Relaxed structures from a DFT study of the coincidence interface of Rh(111) with bcc Ta(110)

They can include metastable forms and reference structures, such as a clean host or a free molecule. Learned potentials proposed many of the starting structures, and made any amorphous part.

A periodic cell (Rh83Ta40), relaxed in r2SCAN with the first 22 atoms held:
123
Lattice="-4.0309 6.9817 0 -6.7181 -6.9817 0 -1.6862 0.5122 24.852" pbc="T T T"
Rh -5.793 -5.222 1.15
Rh -4.273 -2.954 1.119
Rh -4.45 1.76 1.15
Rh -2.929 4.027 1.119
Rh -7.015 -2.88 1.165
Rh -5.728 -0.683 1.213
Rh -7.054 1.686 1.153
Rh -1.68 1.686 1.153
Rh -5.672 4.102 1.165
Rh -4.384 6.299 1.213
Rh -8.448 -0.528 1.25
Rh -3.073 -0.528 1.25
Ta -6.962 -2.056 23.746
Ta -5.618 4.926 23.746
Ta -9.33 -3.496 23.781
Ta -9.821 -0.754 23.78
Ta -4.447 -0.754 23.78
Ta -7.423 0.761 23.771
Ta -2.049 0.761 23.771
Ta -10.343 2.073 23.781
Ta -4.969 2.073 23.781
Ta -7.986 3.486 23.781
Rh -7.071 -6.049 3.426
Rh -8.383 -3.722 3.428
Rh -5.706 -3.696 3.405
Rh -9.747 -1.392 3.428
Rh -7.093 -1.359 3.442
Rh -4.374 -1.392 3.429
Rh -1.718 -1.359 3.439
Rh -5.727 0.932 3.425
Rh -8.429 0.983 3.45
Rh -3.055 0.981 3.445
Rh -7.041 3.26 3.43
Rh -4.361 3.285 3.397
Rh -7.071 -4.485 5.621
Rh -8.418 -2.158 5.617
Rh -5.732 -2.156 5.616
Rh -3.042 -2.157 5.617
Rh -9.764 0.17 5.616
Rh -7.077 0.176 5.616
Rh -4.388 0.17 5.622
Rh -1.703 0.175 5.616
Rh -8.406 2.513 5.636
Rh -5.717 2.499 5.612
Rh -3.04 2.509 5.615
Rh -4.388 4.827 5.615
Rh -7.077 -2.932 7.812
Rh -4.388 -2.929 7.818
Rh -8.417 -0.604 7.808
Rh -5.727 -0.604 7.806
Rh -3.045 -0.603 7.811
Rh -9.763 1.724 7.803
Rh -7.067 1.721 7.811
Rh -4.387 1.722 7.813
Rh -1.702 1.724 7.812
Rh -5.733 4.047 7.811
Rh -3.046 4.046 7.814
Rh -4.389 6.377 7.81
Rh -7.081 -6.031 9.997
Rh -8.432 -3.712 10.006
Rh -5.735 -3.719 10
Rh -9.759 -1.379 9.998
Rh -7.06 -1.378 9.997
Rh -4.384 -1.352 10.027
Rh -5.71 0.93 10.032
Rh -3.059 0.93 10.029
Rh -8.413 0.953 9.994
Rh -4.394 3.246 10.013
Rh -7.085 3.272 9.999
Rh -5.734 5.601 10.002
Rh -7.107 -4.457 12.182
Rh -5.709 -2.163 12.154
Rh -8.419 -2.147 12.188
Rh -7.052 0.147 12.156
Rh -9.774 0.186 12.187
Rh -1.672 0.162 12.168
Rh -3.094 2.445 12.217
Rh -8.441 2.495 12.199
Rh -5.763 2.51 12.175
Rh -4.366 4.791 12.174
Rh -7.075 4.855 12.161
Rh -5.674 -0.604 14.254
Rh -3.146 -0.48 14.265
Rh -8.483 -5.306 14.442
Rh -4.325 -2.929 14.412
Rh -11.098 -0.67 14.377
Rh -8.425 -0.505 14.4
Rh -7.123 1.691 14.421
Rh -5.745 4.111 14.435
Rh -9.695 -2.948 14.45
Rh -7.084 -2.864 14.452
Rh -9.874 1.768 14.49
Rh -4.5 1.756 14.464
Ta -2.959 -1.409 16.593
Ta -5.963 0.064 16.623
Ta -7.801 -4.149 16.669
Ta -5.431 -2.743 16.657
Ta -8.366 -1.434 16.686
Ta -11.32 0.105 16.683
Ta -8.823 1.391 16.704
Ta -3.461 1.402 16.69
Ta -6.454 2.819 16.65
Ta -4.113 4.256 16.672
Ta -9.313 -3.46 19.046
Ta -6.881 -2.085 19.039
Ta -9.842 -0.675 19.044
Ta -4.461 -0.679 19
Ta -7.394 0.714 19.036
Ta -2.039 0.725 19.043
Ta -4.982 2.119 19.049
Ta -7.965 3.512 19.028
Ta -5.558 4.908 19.026
Ta -10.356 2.111 19.069
Ta -7.814 -4.181 21.408
Ta -5.423 -2.78 21.378
Ta -8.376 -1.384 21.398
Ta -11.316 0.011 21.411
Ta -5.936 0.01 21.401
Ta -8.893 1.414 21.407
Ta -3.524 1.417 21.399
Ta -6.47 2.799 21.397
Ta -4.085 4.205 21.381
Ta -7.036 5.599 21.388

A periodic cell (Rh85Ta40), relaxed in r2SCAN with the first 22 atoms held:
125
Lattice="-4.0309 6.9817 0 -6.7181 -6.9817 0 -1.6862 0.5122 24.852" pbc="T T T"
Rh -5.793 -5.222 1.15
Rh -4.273 -2.954 1.119
Rh -4.45 1.76 1.15
Rh -2.929 4.027 1.119
Rh -7.015 -2.88 1.165
Rh -5.728 -0.683 1.213
Rh -7.054 1.686 1.153
Rh -1.68 1.686 1.153
Rh -5.672 4.102 1.165
Rh -4.384 6.299 1.213
Rh -8.448 -0.528 1.25
Rh -3.073 -0.528 1.25
Ta -6.962 -2.056 23.746
Ta -5.618 4.926 23.746
Ta -9.33 -3.496 23.781
Ta -9.821 -0.754 23.78
Ta -4.447 -0.754 23.78
Ta -7.423 0.761 23.771
Ta -2.049 0.761 23.771
Ta -10.343 2.073 23.781
Ta -4.969 2.073 23.781
Ta -7.986 3.486 23.781
Rh -7.082 -6.021 3.395
Rh -8.392 -3.694 3.388
Rh -5.714 -3.665 3.37
Rh -9.754 -1.36 3.397
Rh -4.381 -1.359 3.407
Rh -7.099 -1.328 3.408
Rh -1.726 -1.327 3.413
Rh -8.439 1.015 3.413
Rh -5.734 0.963 3.401
Rh -3.064 1.014 3.413
Rh -7.045 3.293 3.398
Rh -4.369 3.319 3.369
Rh -7.082 -4.428 5.555
Rh -8.431 -2.115 5.552
Rh -5.743 -2.102 5.569
Rh -3.051 -2.099 5.571
Rh -9.781 0.223 5.566
Rh -7.089 0.226 5.567
Rh -4.4 0.226 5.577
Rh -1.715 0.229 5.576
Rh -8.423 2.566 5.56
Rh -5.728 2.56 5.564
Rh -3.048 2.563 5.565
Rh -4.391 4.886 5.562
Rh -5.76 -5.183 7.706
Rh -7.098 -2.864 7.737
Rh -4.395 -2.849 7.735
Rh -8.437 -0.562 7.707
Rh -7.077 1.801 7.723
Rh -4.402 1.799 7.738
Rh -5.731 4.139 7.728
Rh -5.744 -0.529 7.751
Rh -3.063 -0.523 7.76
Rh -1.716 1.8 7.75
Rh -3.061 4.117 7.752
Rh -4.409 6.455 7.761
Rh -8.477 0.978 9.798
Rh -7.106 -5.926 9.934
Rh -5.761 -3.612 9.876
Rh -9.798 -1.301 9.936
Rh -7.108 -1.315 9.894
Rh -5.748 1.05 9.919
Rh -3.066 1.054 9.944
Rh -7.051 3.411 9.857
Rh -4.413 3.363 9.915
Rh -8.442 -3.615 9.951
Rh -4.405 -1.28 9.954
Rh -5.759 5.709 9.956
Rh -8.328 2.499 11.767
Rh -7.182 0.267 11.971
Rh -5.802 -1.966 12.091
Rh -9.807 0.304 12.098
Rh -4.386 0.302 12.133
Rh -1.73 0.323 12.146
Rh -3.126 2.644 12.112
Rh -4.459 4.894 12.106
Rh -7.098 -4.343 12.169
Rh -8.46 -2.031 12.152
Rh -3.115 -2.049 12.2
Rh -5.785 2.626 12.167
Rh -5.012 -3.764 13.802
Rh -5.968 -0.172 14.08
Rh -11.107 -0.575 14.173
Rh -8.642 -4.869 14.316
Rh -9.835 -2.708 14.387
Rh -8.529 -0.267 14.489
Rh -7.183 -2.6 14.645
Rh -2.766 -0.132 14.626
Rh -7.158 1.913 14.634
Rh -4.543 1.988 14.59
Rh -5.916 4.31 14.643
Rh -4.449 -1.815 14.883
Rh -10.344 1.648 14.91
Ta -8.383 -1.554 16.746
Ta -5.921 -0.159 16.674
Ta -11.372 -0.128 16.729
Ta -4.086 4.106 16.739
Ta -7.849 -4.33 16.812
Ta -5.459 -3.003 16.832
Ta -8.821 1.226 16.841
Ta -3.488 1.263 16.783
Ta -6.379 2.643 16.843
Ta -7.008 5.401 16.918
Ta -9.312 -3.565 19.105
Ta -6.9 -2.185 19.134
Ta -9.839 -0.77 19.086
Ta -4.487 -0.789 19.131
Ta -7.382 0.602 19.109
Ta -2.037 0.608 19.117
Ta -10.368 2.014 19.144
Ta -7.952 3.395 19.145
Ta -5.514 4.787 19.15
Ta -4.964 1.997 19.15
Ta -7.816 -4.234 21.44
Ta -5.428 -2.835 21.437
Ta -8.376 -1.435 21.426
Ta -11.31 -0.038 21.447
Ta -8.895 1.362 21.44
Ta -3.522 1.365 21.444
Ta -6.467 2.746 21.447
Ta -4.072 4.159 21.427
Ta -7.03 5.549 21.44
Ta -5.941 -0.048 21.454

A slab (Rh84Ta40), relaxed in r2SCAN with the first 22 atoms held:
124
Lattice="-4.0309 6.9817 0 -6.7181 -6.9817 0 0 0 35.6638" pbc="T T F"
Ta -6.312 -4.909 13.608
Ta -3.956 -3.496 13.608
Ta -6.962 -2.056 13.573
Ta -9.821 -0.754 13.607
Ta -4.447 -0.754 13.607
Ta -7.423 0.761 13.598
Ta -2.049 0.761 13.598
Ta -4.969 2.073 13.608
Ta -2.612 3.486 13.608
Ta -5.618 4.926 13.573
Rh -4.709 -4.783 15.833
Rh -7.48 -4.71 15.829
Rh -8.701 -2.368 15.844
Rh -5.959 -2.442 15.798
Rh -3.327 -2.368 15.844
Rh -3.366 2.199 15.833
Rh -6.136 2.272 15.829
Rh -4.616 4.539 15.798
Rh -7.414 -0.171 15.892
Rh -2.039 -0.171 15.892
Rh -10.134 -0.016 15.93
Rh -4.759 -0.016 15.93
Ta -7.836 -4.188 6.591
Ta -5.414 -2.788 6.59
Ta -8.371 -1.394 6.593
Ta -2.997 -1.394 6.593
Ta -5.954 0.003 6.589
Ta -0.58 0.003 6.589
Ta -8.91 1.397 6.596
Ta -3.535 1.397 6.596
Ta -6.492 2.794 6.591
Ta -4.071 4.193 6.59
Ta -6.355 -4.885 8.877
Ta -3.939 -3.489 8.868
Ta -6.898 -2.094 8.875
Ta -9.852 -0.695 8.876
Ta -4.477 -0.695 8.876
Ta -7.428 0.7 8.878
Ta -2.053 0.7 8.878
Ta -5.011 2.097 8.877
Ta -2.596 3.493 8.868
Ta -5.554 4.888 8.875
Ta -7.82 -4.193 11.227
Ta -5.429 -2.786 11.216
Ta -8.38 -1.393 11.227
Ta -3.005 -1.393 11.227
Ta -5.948 0 11.245
Ta -0.573 0 11.245
Ta -8.907 1.404 11.232
Ta -3.533 1.404 11.232
Ta -6.477 2.789 11.227
Ta -4.086 4.195 11.216
Rh -6.077 -5.487 18.121
Rh -7.386 -3.18 18.074
Rh -4.689 -3.205 18.101
Rh -6.054 -0.875 18.104
Rh -8.771 -0.844 18.118
Rh -3.397 -0.844 18.118
Rh -7.407 1.448 18.1
Rh -2.033 1.448 18.1
Rh -4.734 1.495 18.121
Rh -6.042 3.802 18.074
Rh -3.345 3.776 18.101
Rh -4.71 6.107 18.104
Rh -6.055 -3.956 20.287
Rh -7.406 -1.639 20.288
Rh -4.717 -1.641 20.289
Rh -2.031 -1.639 20.288
Rh -8.752 0.693 20.29
Rh -6.065 0.688 20.291
Rh -3.378 0.693 20.29
Rh -0.69 0.688 20.291
Rh -7.396 3.019 20.285
Rh -4.711 3.025 20.287
Rh -2.022 3.019 20.285
Rh -3.374 5.341 20.289
Rh -7.402 -4.739 22.475
Rh -4.713 -4.74 22.479
Rh -8.746 -2.415 22.481
Rh -6.058 -2.414 22.478
Rh -3.371 -2.415 22.481
Rh -10.089 -0.086 22.479
Rh -7.402 -0.086 22.479
Rh -4.714 -0.086 22.479
Rh -2.027 -0.086 22.479
Rh -6.058 2.243 22.475
Rh -3.369 2.241 22.479
Rh -4.715 4.568 22.478
Rh -6.057 -5.515 24.683
Rh -7.4 -3.188 24.684
Rh -4.713 -3.187 24.684
Rh -8.744 -0.861 24.684
Rh -6.057 -0.86 24.684
Rh -3.37 -0.861 24.684
Rh -7.401 1.466 24.682
Rh -4.713 1.466 24.683
Rh -2.026 1.466 24.682
Rh -6.057 3.793 24.684
Rh -3.37 3.795 24.684
Rh -4.714 6.122 24.684
Rh -6.056 -3.965 26.86
Rh -7.4 -1.638 26.862
Rh -4.713 -1.637 26.861
Rh -2.025 -1.638 26.862
Rh -8.743 0.689 26.862
Rh -6.056 0.69 26.861
Rh -3.369 0.689 26.862
Rh -0.682 0.69 26.861
Rh -7.4 3.017 26.862
Rh -4.712 3.017 26.86
Rh -2.026 3.017 26.862
Rh -3.369 5.344 26.861
Rh -7.403 -4.74 29.013
Rh -4.716 -4.739 29.014
Rh -8.747 -2.412 29.014
Rh -6.059 -2.411 29.014
Rh -3.372 -2.412 29.014
Rh -10.09 -0.084 29.014
Rh -7.404 -0.084 29.014
Rh -4.716 -0.084 29.014
Rh -2.029 -0.084 29.014
Rh -6.059 2.242 29.013
Rh -3.372 2.243 29.014
Rh -4.716 4.57 29.014

A slab (Rh84Ta40), relaxed in r2SCAN with the first 22 atoms held:
124
Lattice="-4.0309 6.9817 0 -6.7181 -6.9817 0 0 0 35.708" pbc="T T F"
Ta -6.312 -4.909 15.93
Ta -3.956 -3.496 15.93
Ta -6.962 -2.056 15.894
Ta -9.821 -0.754 15.929
Ta -4.447 -0.754 15.929
Ta -7.423 0.761 15.92
Ta -2.049 0.761 15.92
Ta -4.969 2.073 15.93
Ta -2.612 3.486 15.93
Ta -5.618 4.926 15.894
Rh -5.959 -2.442 18.12
Rh -4.616 4.539 18.12
Rh -4.709 -4.783 18.154
Rh -7.48 -4.71 18.151
Rh -8.701 -2.368 18.166
Rh -3.327 -2.368 18.166
Rh -7.414 -0.171 18.213
Rh -2.039 -0.171 18.213
Rh -3.366 2.199 18.154
Rh -6.136 2.272 18.151
Rh -10.134 -0.016 18.251
Rh -4.759 -0.016 18.251
Rh -5.964 -0.001 6.28
Rh -0.59 -0.001 6.28
Rh -4.55 -2.287 6.64
Rh -8.651 0 6.645
Rh -3.277 0 6.645
Rh -7.376 2.287 6.642
Rh -2.002 2.287 6.642
Rh -3.206 4.695 6.64
Rh -6.029 -4.657 6.785
Rh -7.24 -2.327 6.782
Rh -4.686 2.325 6.785
Rh -5.897 4.655 6.782
Ta -5.956 0.003 8.693
Ta -0.582 0.003 8.693
Ta -8.421 -1.415 8.836
Ta -3.047 -1.415 8.836
Ta -8.868 1.418 8.839
Ta -3.493 1.418 8.839
Ta -7.8 -4.205 8.873
Ta -5.459 -2.773 8.873
Ta -6.457 2.776 8.873
Ta -4.115 4.209 8.873
Ta -6.339 -4.885 11.222
Ta -3.942 -3.489 11.21
Ta -6.919 -2.094 11.219
Ta -9.873 -0.691 11.175
Ta -4.498 -0.691 11.175
Ta -7.412 0.696 11.177
Ta -2.038 0.696 11.177
Ta -4.995 2.097 11.222
Ta -2.598 3.492 11.21
Ta -5.575 4.888 11.219
Ta -5.432 -2.788 13.544
Ta -8.388 -1.392 13.543
Ta -3.013 -1.392 13.543
Ta -8.901 1.401 13.55
Ta -3.527 1.401 13.55
Ta -4.088 4.194 13.544
Ta -7.822 -4.192 13.556
Ta -5.948 0.001 13.56
Ta -0.574 0.001 13.56
Ta -6.478 2.79 13.556
Rh -6.081 -5.487 20.444
Rh -7.39 -3.181 20.394
Rh -4.692 -3.207 20.424
Rh -6.057 -0.877 20.424
Rh -8.775 -0.845 20.439
Rh -3.401 -0.845 20.439
Rh -7.411 1.446 20.422
Rh -2.036 1.446 20.422
Rh -4.737 1.495 20.444
Rh -6.046 3.801 20.394
Rh -3.349 3.774 20.424
Rh -4.713 6.105 20.424
Rh -6.059 -3.955 22.61
Rh -7.408 -1.639 22.612
Rh -4.72 -1.641 22.612
Rh -2.034 -1.639 22.612
Rh -8.756 0.693 22.613
Rh -6.067 0.688 22.613
Rh -3.381 0.693 22.613
Rh -0.693 0.688 22.613
Rh -7.398 3.018 22.607
Rh -4.715 3.027 22.61
Rh -2.024 3.018 22.607
Rh -3.376 5.341 22.612
Rh -7.406 -4.738 24.807
Rh -4.717 -4.738 24.812
Rh -8.749 -2.414 24.813
Rh -6.061 -2.413 24.81
Rh -3.374 -2.414 24.813
Rh -10.092 -0.084 24.811
Rh -7.405 -0.084 24.811
Rh -4.718 -0.084 24.811
Rh -2.031 -0.084 24.811
Rh -6.062 2.244 24.807
Rh -3.373 2.243 24.812
Rh -4.718 4.568 24.81
Rh -6.06 -5.515 26.989
Rh -7.402 -3.188 26.989
Rh -4.717 -3.187 26.991
Rh -8.748 -0.861 26.99
Rh -6.061 -0.861 26.99
Rh -3.373 -0.861 26.99
Rh -7.403 1.466 26.987
Rh -4.717 1.467 26.989
Rh -2.029 1.466 26.987
Rh -6.059 3.793 26.989
Rh -3.373 3.795 26.991
Rh -4.717 6.121 26.99
Rh -6.066 -3.962 29.143
Rh -7.41 -1.635 29.143
Rh -4.722 -1.636 29.143
Rh -2.035 -1.635 29.143
Rh -8.752 0.693 29.142
Rh -6.066 0.695 29.142
Rh -3.377 0.693 29.142
Rh -0.691 0.695 29.142
Rh -7.409 3.018 29.143
Rh -4.722 3.02 29.143
Rh -2.035 3.018 29.143
Rh -3.378 5.346 29.143
